Relaxed structures from a DFT study of an adlayer of TaCp on Si-terminated TaSi2(10-12)

They can include metastable forms and reference structures, such as a clean host or a free molecule. Learned potentials proposed many of the starting structures, and made any amorphous part.

A slab (C15H15Si60Ta30), relaxed in rev-vdW-DF2 with the first 45 atoms held:
120
Lattice="14.3049 0 0 -4.6427 10.6756 0 0 0 27.5" pbc="T T F"
Si 10.787 1.638 6
Si 6.519 2.264 6.038
Si -0.298 5.197 6
Si 9.74 5.822 6.038
Si 2.923 8.755 6
Si -1.344 9.381 6.038
Si 13.721 0.529 6.488
Si 2.636 4.087 6.488
Si 5.857 7.646 6.488
Ta 8.317 0.564 6.88
Si 4.068 1.101 6.86
Ta 11.538 4.123 6.88
Si 7.289 4.66 6.86
Ta 0.454 7.681 6.88
Si 10.509 8.218 6.86
Ta 0.257 3.004 7.31
Ta 3.478 6.563 7.31
Ta 6.698 10.121 7.31
Ta 1.67 0.107 7.74
Ta 4.891 3.665 7.74
Ta 8.112 7.224 7.74
Si 9.069 3.049 7.759
Si -2.015 6.607 7.759
Si 1.205 10.166 7.759
Si 12.182 1.921 8.132
Si 1.098 5.48 8.132
Si 4.319 9.038 8.132
Si 6.761 2.045 8.581
Si 2.493 2.671 8.62
Si 9.981 5.604 8.581
Si 5.714 6.229 8.62
Si -1.103 9.162 8.581
Si 8.935 9.788 8.62
Si 9.695 0.936 9.069
Si -1.389 4.494 9.069
Si 1.831 8.053 9.069
Si 0.042 1.508 9.442
Si 3.263 5.067 9.442
Si 6.483 8.625 9.442
Ta 4.291 0.971 9.461
Ta 7.512 4.53 9.461
Ta 10.733 8.088 9.461
Ta 10.536 3.411 9.891
Ta -0.548 6.97 9.891
Ta 2.672 10.528 9.891
Ta 11.937 0.491 10.327
Si 5.045 3.44 10.302
Ta 0.862 4.076 10.324
Si 8.249 6.994 10.295
Ta 4.079 7.609 10.303
Si -2.795 10.562 10.33
Si 8.148 2.324 10.705
Si 11.415 5.863 10.716
Si 0.308 9.428 10.71
Si 12.804 3.041 11.139
Si 9.214 9.578 11.07
Si 5.933 6.029 11.243
Si 1.687 6.616 11.156
Si 4.916 10.156 11.229
Si 2.706 2.476 11.269
Si -2.221 8.484 11.647
Si 5.656 1.365 11.717
Si 8.871 4.912 11.704
Ta 0.317 1.335 12.028
Si 10.269 1.889 11.979
Ta 3.535 4.971 12.025
Si 2.487 8.992 12.002
Ta 6.803 8.53 12.058
Si -0.718 5.502 12.218
Ta 3.361 0.246 12.411
Ta 6.522 3.803 12.391
Ta 9.724 7.314 12.369
Ta 7.903 0.869 12.842
Ta 11.121 4.382 12.819
Ta 0.031 8.043 12.873
Si 12.143 0.395 13.019
Si 1.109 3.921 12.958
Si 4.413 7.491 12.984
Si 4.174 2.676 13.25
Si 7.324 6.222 13.261
Si 9.319 9.648 13.427
Si 12.982 2.712 13.537
Si 1.914 6.419 13.552
Si 8.679 3.281 13.668
Si -2.364 6.692 13.71
Si 0.948 10.41 13.705
Si 5.099 10.004 13.767
Ta -2.637 9.179 14.215
Ta 10.655 1.944 14.57
Ta 2.752 8.805 14.588
H 1.339 1.11 15.828
H 3.895 0.334 15.921
C 1.684 0.102 16.044
H 3.699 6.229 16.096
C -1.604 10.361 16.081
C 3.344 7.229 16.334
C -1.576 8.96 16.343
C -3.778 9.64 16.314
H 12.55 3.614 16.45
H -0.694 8.338 16.437
H 5.241 8.399 16.405
H 9.443 9.629 16.398
H 12.894 0.933 16.495
C 11.941 1.454 16.547
C 11.762 2.87 16.54
H 1.132 6.939 16.544
C 4.158 8.385 16.493
C -2.928 8.513 16.492
C 1.988 7.607 16.582
C 10.657 0.85 16.695
C 10.378 3.142 16.664
H 9.919 4.127 16.675
H -3.249 7.502 16.724
C 9.684 1.897 16.755
C 3.3 9.48 16.819
H 5.833 10.463 16.799
H 8.609 1.794 16.873
C 1.962 8.993 16.878
H 3.6 10.499 17.024
H 1.086 9.587 17.123

A slab (C15H15Si60Ta30), relaxed in rev-vdW-DF2 with the first 45 atoms held:
120
Lattice="14.3049 0 0 -4.6427 10.6756 0 0 0 27.5" pbc="T T F"
Si 10.787 1.638 6
Si 6.519 2.264 6.038
Si -0.298 5.197 6
Si 9.74 5.822 6.038
Si 2.923 8.755 6
Si -1.344 9.381 6.038
Si 13.721 0.529 6.488
Si 2.636 4.087 6.488
Si 5.857 7.646 6.488
Ta 8.317 0.564 6.88
Si 4.068 1.101 6.86
Ta 11.538 4.123 6.88
Si 7.289 4.66 6.86
Ta 0.454 7.681 6.88
Si 10.509 8.218 6.86
Ta 0.257 3.004 7.31
Ta 3.478 6.563 7.31
Ta 6.698 10.121 7.31
Ta 1.67 0.107 7.74
Ta 4.891 3.665 7.74
Ta 8.112 7.224 7.74
Si 9.069 3.049 7.759
Si -2.015 6.607 7.759
Si 1.205 10.166 7.759
Si 12.182 1.921 8.132
Si 1.098 5.48 8.132
Si 4.319 9.038 8.132
Si 6.761 2.045 8.581
Si 2.493 2.671 8.62
Si 9.981 5.604 8.581
Si 5.714 6.229 8.62
Si -1.103 9.162 8.581
Si 8.935 9.788 8.62
Si 9.695 0.936 9.069
Si -1.389 4.494 9.069
Si 1.831 8.053 9.069
Si 0.042 1.508 9.442
Si 3.263 5.067 9.442
Si 6.483 8.625 9.442
Ta 4.291 0.971 9.461
Ta 7.512 4.53 9.461
Ta 10.733 8.088 9.461
Ta 10.536 3.411 9.891
Ta -0.548 6.97 9.891
Ta 2.672 10.528 9.891
Si 5.054 3.452 10.322
Ta 0.871 4.051 10.305
Si 8.256 6.997 10.323
Ta 4.07 7.602 10.289
Si -2.808 10.556 10.299
Ta 11.947 0.523 10.364
Si 8.186 2.326 10.741
Si 11.39 5.879 10.706
Si 0.281 9.441 10.71
Si 12.776 3.07 11.144
Si 2.744 2.465 11.222
Si 1.685 6.611 11.215
Si 9.155 9.567 11.189
Si 4.925 10.236 11.206
Si 5.947 6.024 11.295
Si 5.655 1.363 11.735
Si 8.845 4.923 11.746
Si -2.262 8.486 11.767
Ta 0.342 1.443 11.971
Ta 3.525 4.974 12.032
Si -0.732 5.45 11.996
Ta 6.694 8.506 11.965
Si 2.44 8.989 11.979
Si 10.394 1.889 12.249
Ta 3.276 0.241 12.414
Ta 6.528 3.793 12.432
Ta 9.751 7.349 12.44
Ta 11.14 4.45 12.838
Ta 0.009 7.996 12.841
Ta 7.913 0.827 12.864
Si 4.25 7.434 12.938
Si 1.155 3.917 12.98
Si 12.401 0.348 13.077
Si 4.093 2.706 13.255
Si -3.914 9.861 13.272
Si 7.378 6.3 13.372
Si 12.995 2.8 13.524
Si 8.872 3.274 13.649
Si -2.317 6.809 13.696
Si 5.107 9.644 13.654
Si 0.792 10.41 13.659
Si 1.824 6.418 13.753
Ta 8.079 8.731 14.369
Ta -0.517 5.21 14.579
Ta 2.714 9.019 14.554
H -3.536 8.736 16.072
H 12.909 2.626 16.228
H 1.249 3.22 16.229
C 9.696 8.725 16.245
H 13.837 0.236 16.334
H 9.227 6.539 16.288
C -0.959 3.611 16.376
C 0.433 3.919 16.399
C 8.889 7.569 16.365
C 8.861 9.877 16.373
H 8.437 0.449 16.571
C -1.69 4.802 16.646
C 2.983 7.861 16.63
C 7.539 7.995 16.567
H 5.044 8.708 16.562
C 3.976 8.88 16.574
C 7.529 9.427 16.588
C 3.316 10.149 16.598
H 11.533 4.89 16.696
C 0.564 5.3 16.726
H 3.194 6.796 16.653
H 6.692 7.331 16.725
H 0.738 8.016 16.718
C 1.706 8.502 16.692
C 1.917 9.906 16.683
H 6.669 10.073 16.748
H 1.14 10.665 16.72
C -0.745 5.848 16.877
H 1.5 5.815 16.889
H -0.995 6.87 17.146

A slab (C15H15Si60Ta30), relaxed in rev-vdW-DF2 with the first 45 atoms held:
120
Lattice="14.3049 0 0 -4.6427 10.6756 0 0 0 27.5" pbc="T T F"
Si 10.787 1.638 6
Si 6.519 2.264 6.038
Si -0.298 5.197 6
Si 9.74 5.822 6.038
Si 2.923 8.755 6
Si -1.344 9.381 6.038
Si 13.721 0.529 6.488
Si 2.636 4.087 6.488
Si 5.857 7.646 6.488
Ta 8.317 0.564 6.88
Si 4.068 1.101 6.86
Ta 11.538 4.123 6.88
Si 7.289 4.66 6.86
Ta 0.454 7.681 6.88
Si 10.509 8.218 6.86
Ta 0.257 3.004 7.31
Ta 3.478 6.563 7.31
Ta 6.698 10.121 7.31
Ta 1.67 0.107 7.74
Ta 4.891 3.665 7.74
Ta 8.112 7.224 7.74
Si 9.069 3.049 7.759
Si -2.015 6.607 7.759
Si 1.205 10.166 7.759
Si 12.182 1.921 8.132
Si 1.098 5.48 8.132
Si 4.319 9.038 8.132
Si 6.761 2.045 8.581
Si 2.493 2.671 8.62
Si 9.981 5.604 8.581
Si 5.714 6.229 8.62
Si -1.103 9.162 8.581
Si 8.935 9.788 8.62
Si 9.695 0.936 9.069
Si -1.389 4.494 9.069
Si 1.831 8.053 9.069
Si 0.042 1.508 9.442
Si 3.263 5.067 9.442
Si 6.483 8.625 9.442
Ta 4.291 0.971 9.461
Ta 7.512 4.53 9.461
Ta 10.733 8.088 9.461
Ta 10.536 3.411 9.891
Ta -0.548 6.97 9.891
Ta 2.672 10.528 9.891
Ta 11.937 0.491 10.326
Si 5.044 3.438 10.303
Ta 0.862 4.075 10.325
Si 8.251 6.994 10.295
Ta 4.079 7.609 10.3
Si -2.794 10.563 10.332
Si 8.147 2.325 10.704
Si 11.414 5.864 10.716
Si 0.308 9.428 10.709
Si 12.802 3.042 11.142
Si 9.214 9.578 11.068
Si 5.933 6.028 11.24
Si 1.689 6.614 11.15
Si 4.917 10.155 11.228
Si 2.705 2.475 11.274
Si -2.224 8.485 11.649
Si 5.656 1.361 11.722
Si 8.871 4.914 11.705
Ta 0.315 1.338 12.027
Si 10.269 1.89 11.978
Ta 3.536 4.97 12.027
Si 2.49 8.989 12.001
Ta 6.804 8.531 12.058
Si -0.722 5.502 12.214
Ta 3.362 0.244 12.415
Ta 6.523 3.802 12.39
Ta 9.722 7.316 12.372
Ta 7.908 0.87 12.84
Ta 11.122 4.383 12.821
Ta 0.028 8.042 12.868
Si 12.14 0.396 13.015
Si 1.105 3.926 12.959
Si 4.425 7.474 12.98
Si 4.18 2.673 13.251
Si 7.318 6.223 13.261
Si 9.325 9.658 13.421
Si 12.978 2.71 13.545
Si 1.904 6.417 13.545
Si 8.678 3.284 13.668
Si -2.361 6.697 13.706
Si 0.962 10.396 13.708
Si 5.099 9.998 13.763
Ta -2.64 9.182 14.221
Ta 10.652 1.949 14.569
Ta 2.772 8.765 14.584
H 2.14 1.218 15.742
C 2.099 0.16 15.984
H 4.747 6.804 16.03
H -0.382 10.283 16.101
C -1.423 9.982 16.18
C -3.723 10.054 16.188
H 9.56 10.423 16.182
H 2.138 6.142 16.277
C 3.934 7.483 16.281
C 2.555 7.141 16.387
H 13.145 1.897 16.454
C 12.061 1.959 16.513
C 11.29 3.165 16.545
H 11.682 4.175 16.466
C -3.323 8.716 16.483
C -1.9 8.679 16.485
C 11.163 0.86 16.649
C 4.067 8.864 16.611
C 9.924 2.804 16.72
H -1.296 7.795 16.669
H 10.319 7.875 16.669
C 1.829 8.314 16.744
H 5.006 9.396 16.683
H 6.811 10.488 16.683
C 9.842 1.389 16.777
H 9.086 3.493 16.79
H 8.925 0.823 16.886
H 0.763 8.375 16.93
C 2.768 9.381 16.893
H 2.518 10.396 17.19

A slab (C20H20Si60Ta31), relaxed in rev-vdW-DF2 with the first 45 atoms held:
131
Lattice="14.3049 0 0 -4.6427 10.6756 0 0 0 27.5" pbc="T T F"
Si 10.787 1.638 6
Si 6.519 2.264 6.038
Si -0.298 5.197 6
Si 9.74 5.822 6.038
Si 2.923 8.755 6
Si -1.344 9.381 6.038
Si 13.721 0.529 6.488
Si 2.636 4.087 6.488
Si 5.857 7.646 6.488
Ta 8.317 0.564 6.88
Si 4.068 1.101 6.86
Ta 11.538 4.123 6.88
Si 7.289 4.66 6.86
Ta 0.454 7.681 6.88
Si 10.509 8.218 6.86
Ta 0.257 3.004 7.31
Ta 3.478 6.563 7.31
Ta 6.698 10.121 7.31
Ta 1.67 0.107 7.74
Ta 4.891 3.665 7.74
Ta 8.112 7.224 7.74
Si 9.069 3.049 7.759
Si -2.015 6.607 7.759
Si 1.205 10.166 7.759
Si 12.182 1.921 8.132
Si 1.098 5.48 8.132
Si 4.319 9.038 8.132
Si 6.761 2.045 8.581
Si 2.493 2.671 8.62
Si 9.981 5.604 8.581
Si 5.714 6.229 8.62
Si -1.103 9.162 8.581
Si 8.935 9.788 8.62
Si 9.695 0.936 9.069
Si -1.389 4.494 9.069
Si 1.831 8.053 9.069
Si 0.042 1.508 9.442
Si 3.263 5.067 9.442
Si 6.483 8.625 9.442
Ta 4.291 0.971 9.461
Ta 7.512 4.53 9.461
Ta 10.733 8.088 9.461
Ta 10.536 3.411 9.891
Ta -0.548 6.97 9.891
Ta 2.672 10.528 9.891
Si 5.044 3.456 10.329
Ta 0.858 4.048 10.293
Si 8.264 7.001 10.328
Ta 4.077 7.593 10.333
Si -2.803 10.555 10.304
Ta 11.951 0.521 10.355
Si 8.197 2.324 10.731
Si 11.376 5.88 10.707
Si 0.292 9.436 10.734
Si 12.77 3.073 11.143
Si 2.748 2.484 11.232
Si 5.981 6.014 11.22
Si 1.685 6.637 11.247
Si 9.162 9.575 11.203
Si 4.922 10.222 11.189
Si 5.668 1.363 11.707
Si 8.812 4.93 11.797
Si -2.248 8.477 11.777
Ta 0.349 1.464 11.974
Ta 3.501 4.975 11.984
Si -0.746 5.448 11.986
Ta 6.711 8.521 11.966
Si 2.466 8.963 12.003
Si 10.388 1.893 12.229
Ta 3.273 0.25 12.428
Ta 6.519 3.785 12.457
Ta 9.727 7.34 12.468
Ta 11.122 4.446 12.837
Ta 7.918 0.814 12.852
Ta 0.032 7.958 12.876
Si 12.375 0.378 13.035
Si 1.07 3.939 12.951
Si 4.447 7.333 13.111
Si 4.102 2.714 13.307
Si -3.853 9.876 13.262
Si 13.008 2.831 13.536
Si 7.109 6.376 13.467
Si 5.105 9.672 13.621
Si 0.804 10.389 13.628
Si 8.893 3.235 13.651
Si -2.349 6.805 13.682
Si 1.946 6.399 13.842
Ta 4.865 4.934 14.442
Ta 8.208 8.841 14.357
Ta -0.523 5.272 14.567
Ta 2.757 9.064 14.592
H 6.667 2.781 15.852
H -3.379 8.919 16.045
H 14.062 0.475 16.117
C 5.994 3.583 16.139
C 9.853 8.952 16.223
H 3.991 2.567 16.27
H 13.053 2.719 16.306
C 4.582 3.477 16.341
H 7.379 5.321 16.332
C 9.054 10.136 16.255
H 8.489 0.708 16.383
H 1.32 3.541 16.38
C -0.912 3.744 16.427
C 6.368 4.928 16.404
H 9.332 6.795 16.449
C 9.015 7.835 16.436
H 5.814 0.377 16.496
C 0.443 4.175 16.49
C 7.71 9.746 16.505
C 3.323 10.439 16.509
C -1.757 4.877 16.608
H 11.461 4.867 16.607
C 7.677 8.317 16.604
C 1.915 10.263 16.569
H 6.861 10.42 16.598
C 4.097 4.763 16.714
C 0.435 5.581 16.746
C 1.64 8.88 16.743
H 4.997 8.959 16.718
C 3.931 9.154 16.665
C 5.204 5.66 16.762
C -0.919 6.012 16.825
H 6.813 7.707 16.833
C 2.887 8.191 16.815
H 0.65 8.439 16.805
H 1.304 6.21 16.882
H 3.069 4.994 16.972
H 5.156 6.703 17.049
H -1.261 7.026 17.02
H 3.031 7.135 17

A slab (C20H20Si60Ta31), relaxed in rev-vdW-DF2 with the first 45 atoms held:
131
Lattice="14.3049 0 0 -4.6427 10.6756 0 0 0 27.5" pbc="T T F"
Si 10.787 1.638 6
Si 6.519 2.264 6.038
Si -0.298 5.197 6
Si 9.74 5.822 6.038
Si 2.923 8.755 6
Si -1.344 9.381 6.038
Si 13.721 0.529 6.488
Si 2.636 4.087 6.488
Si 5.857 7.646 6.488
Ta 8.317 0.564 6.88
Si 4.068 1.101 6.86
Ta 11.538 4.123 6.88
Si 7.289 4.66 6.86
Ta 0.454 7.681 6.88
Si 10.509 8.218 6.86
Ta 0.257 3.004 7.31
Ta 3.478 6.563 7.31
Ta 6.698 10.121 7.31
Ta 1.67 0.107 7.74
Ta 4.891 3.665 7.74
Ta 8.112 7.224 7.74
Si 9.069 3.049 7.759
Si -2.015 6.607 7.759
Si 1.205 10.166 7.759
Si 12.182 1.921 8.132
Si 1.098 5.48 8.132
Si 4.319 9.038 8.132
Si 6.761 2.045 8.581
Si 2.493 2.671 8.62
Si 9.981 5.604 8.581
Si 5.714 6.229 8.62
Si -1.103 9.162 8.581
Si 8.935 9.788 8.62
Si 9.695 0.936 9.069
Si -1.389 4.494 9.069
Si 1.831 8.053 9.069
Si 0.042 1.508 9.442
Si 3.263 5.067 9.442
Si 6.483 8.625 9.442
Ta 4.291 0.971 9.461
Ta 7.512 4.53 9.461
Ta 10.733 8.088 9.461
Ta 10.536 3.411 9.891
Ta -0.548 6.97 9.891
Ta 2.672 10.528 9.891
Ta 11.937 0.49 10.314
Si 5.04 3.439 10.298
Ta 0.848 4.078 10.319
Si 8.276 6.996 10.33
Ta 4.068 7.611 10.318
Si -2.803 10.564 10.324
Si 8.171 2.308 10.706
Si 11.418 5.856 10.725
Si 0.292 9.431 10.691
Si 12.793 3.039 11.137
Si 5.995 6.021 11.058
Si 9.212 9.589 11.076
Si 1.679 6.606 11.174
Si 4.935 10.146 11.234
Si 2.706 2.501 11.274
Si -2.21 8.5 11.649
Si 5.678 1.36 11.69
Si 8.878 4.936 11.675
Ta 0.324 1.341 12.03
Si 10.28 1.905 12.015
Si 2.411 9.029 11.986
Ta 3.572 4.975 12.059
Ta 6.804 8.45 12.088
Si -0.729 5.499 12.221
Ta 3.355 0.259 12.38
Ta 6.537 3.749 12.378
Ta 9.792 7.337 12.381
Ta 7.927 0.867 12.847
Si 1.12 3.92 12.948
Ta 11.122 4.415 12.857
Ta 0.038 8.055 12.867
Si 12.147 0.346 12.97
Si 4.262 7.599 12.992
Si 4.211 2.639 13.25
Si 5.879 6.015 13.424
Si 9.342 9.642 13.442
Si 12.961 2.737 13.524
Si 1.898 6.42 13.597
Si 0.934 10.461 13.654
Si -2.319 6.72 13.761
Si 5.103 9.947 13.773
Si 8.707 3.202 13.872
Ta 8.206 5.703 14.165
Ta -2.589 9.23 14.227
Ta 10.762 1.773 14.606
Ta 2.664 8.844 14.592
H 4.13 0.453 15.701
H 1.607 1.307 15.721
H 6.874 8.001 15.746
H 9.539 7.883 15.786
C -1.373 10.513 15.94
C 1.931 0.301 15.973
C 7.464 7.121 15.989
C 8.878 7.062 16.008
H -0.739 2.161 16.056
H 7.842 10.341 16.087
C 11.977 0.597 16.321
C 12.527 1.91 16.263
C 9.266 5.719 16.288
C 6.963 5.816 16.286
H 3.614 6.389 16.271
H -0.519 8.472 16.333
C -1.373 9.132 16.286
H 10.285 5.354 16.356
H 5.918 5.528 16.37
C 3.243 7.397 16.438
C -3.54 9.893 16.385
C 8.072 4.953 16.468
C 4.031 8.578 16.541
H 5.114 8.609 16.492
C 11.505 2.833 16.645
H 1.038 7.07 16.636
C 1.877 7.761 16.644
C -2.713 8.75 16.577
H 9.701 9.949 16.582
H 8.006 3.898 16.711
H 11.633 3.907 16.717
C 10.636 0.707 16.781
C 3.146 9.676 16.779
H 8.046 0.049 16.886
H -3.027 7.775 16.935
C 1.823 9.162 16.857
C 10.336 2.082 16.973
H 5.347 10.552 17.012
H 0.942 9.756 17.066
H 9.403 2.482 17.356

A slab (C20H20Si60Ta31), relaxed in rev-vdW-DF2 with the first 45 atoms held:
131
Lattice="14.3049 0 0 -4.6427 10.6756 0 0 0 27.5" pbc="T T F"
Si 10.787 1.638 6
Si 6.519 2.264 6.038
Si -0.298 5.197 6
Si 9.74 5.822 6.038
Si 2.923 8.755 6
Si -1.344 9.381 6.038
Si 13.721 0.529 6.488
Si 2.636 4.087 6.488
Si 5.857 7.646 6.488
Ta 8.317 0.564 6.88
Si 4.068 1.101 6.86
Ta 11.538 4.123 6.88
Si 7.289 4.66 6.86
Ta 0.454 7.681 6.88
Si 10.509 8.218 6.86
Ta 0.257 3.004 7.31
Ta 3.478 6.563 7.31
Ta 6.698 10.121 7.31
Ta 1.67 0.107 7.74
Ta 4.891 3.665 7.74
Ta 8.112 7.224 7.74
Si 9.069 3.049 7.759
Si -2.015 6.607 7.759
Si 1.205 10.166 7.759
Si 12.182 1.921 8.132
Si 1.098 5.48 8.132
Si 4.319 9.038 8.132
Si 6.761 2.045 8.581
Si 2.493 2.671 8.62
Si 9.981 5.604 8.581
Si 5.714 6.229 8.62
Si -1.103 9.162 8.581
Si 8.935 9.788 8.62
Si 9.695 0.936 9.069
Si -1.389 4.494 9.069
Si 1.831 8.053 9.069
Si 0.042 1.508 9.442
Si 3.263 5.067 9.442
Si 6.483 8.625 9.442
Ta 4.291 0.971 9.461
Ta 7.512 4.53 9.461
Ta 10.733 8.088 9.461
Ta 10.536 3.411 9.891
Ta -0.548 6.97 9.891
Ta 2.672 10.528 9.891
Ta 11.942 0.489 10.293
Si 5.043 3.442 10.326
Ta 0.857 4.034 10.335
Si 8.284 6.998 10.305
Ta 4.087 7.636 10.349
Si -2.821 10.569 10.329
Si 8.155 2.322 10.708
Si 11.375 5.877 10.734
Si 0.334 9.439 10.727
Si 4.907 10.19 11.138
Si 2.761 2.456 11.225
Si 12.769 3.077 11.243
Si 5.943 6.018 11.207
Si 1.699 6.66 11.186
Si 9.19 9.601 11.235
Si -2.2 8.474 11.715
Si 5.593 1.371 11.796
Si 8.835 4.918 11.768
Ta 0.283 1.416 11.998
Si 10.337 1.89 11.985
Ta 3.493 4.967 11.965
Si -0.76 5.407 12.001
Ta 6.791 8.579 11.973
Si 2.525 9.007 12.222
Ta 3.307 0.216 12.443
Ta 9.717 7.366 12.435
Ta 6.506 3.777 12.465
Ta 7.905 0.887 12.837
Ta 11.106 4.402 12.875
Ta 0.054 7.93 12.851
Si 12.157 0.381 12.951
Si 4.494 7.502 13.016
Si 1.227 3.772 13.115
Si 7.243 6.313 13.267
Si -3.765 9.834 13.312
Si 3.9 2.831 13.472
Si 5.155 9.947 13.525
Si 1.878 6.12 13.615
Si -2.408 6.826 13.647
Si 1.035 10.335 13.644
Si 8.727 3.254 13.682
Si 13 2.831 13.818
Ta 1.729 1.376 14.439
Ta 4.998 5.326 14.351
Ta 10.544 1.714 14.568
Ta -0.468 5.452 14.586
H -1.768 9.468 15.758
H 4.444 0.941 16.024
H 6.923 7.229 15.989
C -2.089 10.444 16.106
C 3.377 0.908 16.234
H 7.433 4.584 16.227
C 6.183 6.451 16.157
H 6.761 9.867 16.212
C 6.457 5.053 16.317
C 4.786 6.649 16.34
H 4.264 7.602 16.313
H 4.114 10.469 16.335
C 1.215 0.147 16.434
C 10.973 0.174 16.395
C 9.582 0.487 16.475
H -4.29 10.16 16.456
C 11.705 1.37 16.637
C 5.235 4.393 16.59
C 4.196 5.371 16.603
C 0.527 6.31 16.645
C -0.818 6.756 16.617
H 1.405 6.952 16.62
H -1.14 7.791 16.601
H 12.787 1.43 16.677
C 9.454 1.87 16.745
C 2.567 2.004 16.655
H 5.119 3.325 16.75
H 1.382 4.237 16.726
C -0.839 4.456 16.727
C 0.518 4.888 16.705
C -1.671 5.611 16.661
H 11.547 5.631 16.672
C 1.23 1.534 16.779
C 10.764 2.427 16.847
H -1.176 3.434 16.811
H 3.148 5.199 16.82
H 8.518 2.409 16.862
H 2.928 2.998 16.888
H 0.391 2.113 17.148
H 10.985 3.463 17.079

A slab (C20H20Si60Ta31), relaxed in rev-vdW-DF2 with the first 45 atoms held:
131
Lattice="14.3049 0 0 -4.6427 10.6756 0 0 0 27.5" pbc="T T F"
Si 10.787 1.638 6
Si 6.519 2.264 6.038
Si -0.298 5.197 6
Si 9.74 5.822 6.038
Si 2.923 8.755 6
Si -1.344 9.381 6.038
Si 13.721 0.529 6.488
Si 2.636 4.087 6.488
Si 5.857 7.646 6.488
Ta 8.317 0.564 6.88
Si 4.068 1.101 6.86
Ta 11.538 4.123 6.88
Si 7.289 4.66 6.86
Ta 0.454 7.681 6.88
Si 10.509 8.218 6.86
Ta 0.257 3.004 7.31
Ta 3.478 6.563 7.31
Ta 6.698 10.121 7.31
Ta 1.67 0.107 7.74
Ta 4.891 3.665 7.74
Ta 8.112 7.224 7.74
Si 9.069 3.049 7.759
Si -2.015 6.607 7.759
Si 1.205 10.166 7.759
Si 12.182 1.921 8.132
Si 1.098 5.48 8.132
Si 4.319 9.038 8.132
Si 6.761 2.045 8.581
Si 2.493 2.671 8.62
Si 9.981 5.604 8.581
Si 5.714 6.229 8.62
Si -1.103 9.162 8.581
Si 8.935 9.788 8.62
Si 9.695 0.936 9.069
Si -1.389 4.494 9.069
Si 1.831 8.053 9.069
Si 0.042 1.508 9.442
Si 3.263 5.067 9.442
Si 6.483 8.625 9.442
Ta 4.291 0.971 9.461
Ta 7.512 4.53 9.461
Ta 10.733 8.088 9.461
Ta 10.536 3.411 9.891
Ta -0.548 6.97 9.891
Ta 2.672 10.528 9.891
Si 5.079 3.458 10.35
Ta 0.861 4.05 10.316
Si 8.249 7.006 10.317
Ta 4.069 7.6 10.287
Si -2.805 10.556 10.297
Ta 11.934 0.519 10.36
Si 8.189 2.324 10.742
Si 11.382 5.879 10.685
Si 0.307 9.424 10.722
Si 2.793 2.459 11.068
Si 12.775 3.053 11.146
Si 1.705 6.592 11.23
Si 9.162 9.585 11.186
Si 4.902 10.227 11.201
Si 5.948 6.05 11.3
Si 5.67 1.383 11.669
Si 8.868 4.941 11.73
Si -2.237 8.475 11.733
Ta 0.388 1.447 12
Si -0.798 5.483 11.982
Ta 6.711 8.535 11.983
Si 2.457 8.987 12.019
Ta 3.535 4.889 12.061
Si 10.386 1.872 12.231
Ta 3.298 0.188 12.414
Ta 6.591 3.826 12.43
Ta 9.761 7.35 12.397
Ta 11.151 4.456 12.829
Ta 7.909 0.875 12.896
Si 4.311 7.362 12.932
Ta 0.024 7.985 12.851
Si 1.008 3.984 13.003
Si 12.422 0.341 13.054
Si -3.853 9.824 13.257
Si 2.744 2.513 13.441
Si 7.4 6.337 13.371
Si 12.986 2.786 13.548
Si 8.938 3.289 13.645
Si 5.032 9.721 13.622
Si -2.351 6.861 13.66
Si 1.779 6.33 13.762
Si 0.839 10.3 13.892
Ta 5.098 2.156 14.169
Ta 8.189 8.756 14.368
Ta -0.649 5.226 14.58
Ta 2.783 8.727 14.595
H 6.691 4.459 15.546
H 4.007 4.63 15.724
C 6.018 3.653 15.821
C 4.605 3.75 15.95
H -3.401 8.472 16.005
H 4.844 6.956 16.079
H 0.024 0.195 16.15
H 7.415 1.94 16.162
C 6.396 2.318 16.161
C 9.848 8.631 16.212
H -0.384 2.576 16.261
H 11.487 3.772 16.312
C 4.066 7.673 16.335
C 9.201 9.905 16.274
C 4.108 2.485 16.377
C -0.575 3.636 16.41
H 9.055 6.553 16.424
C 8.88 7.627 16.436
H 5.16 9.632 16.435
C 5.213 1.599 16.511
C 12.444 4.261 16.469
C 4.23 9.081 16.499
C 7.826 9.682 16.549
H 3.067 2.233 16.568
H 2.279 6.366 16.595
C 2.697 7.364 16.578
C 7.618 8.267 16.637
H 1.484 4.447 16.721
C 0.414 4.631 16.657
H 7.08 10.462 16.682
H 5.152 0.565 16.838
C -1.663 5.634 16.756
C 2.963 9.643 16.811
C -0.263 5.872 16.864
H -2.445 6.379 16.878
H 6.689 7.766 16.887
C 2.009 8.58 16.86
H 7.411 0.012 17.025
H 0.191 6.825 17.1
H 0.954 8.694 17.098
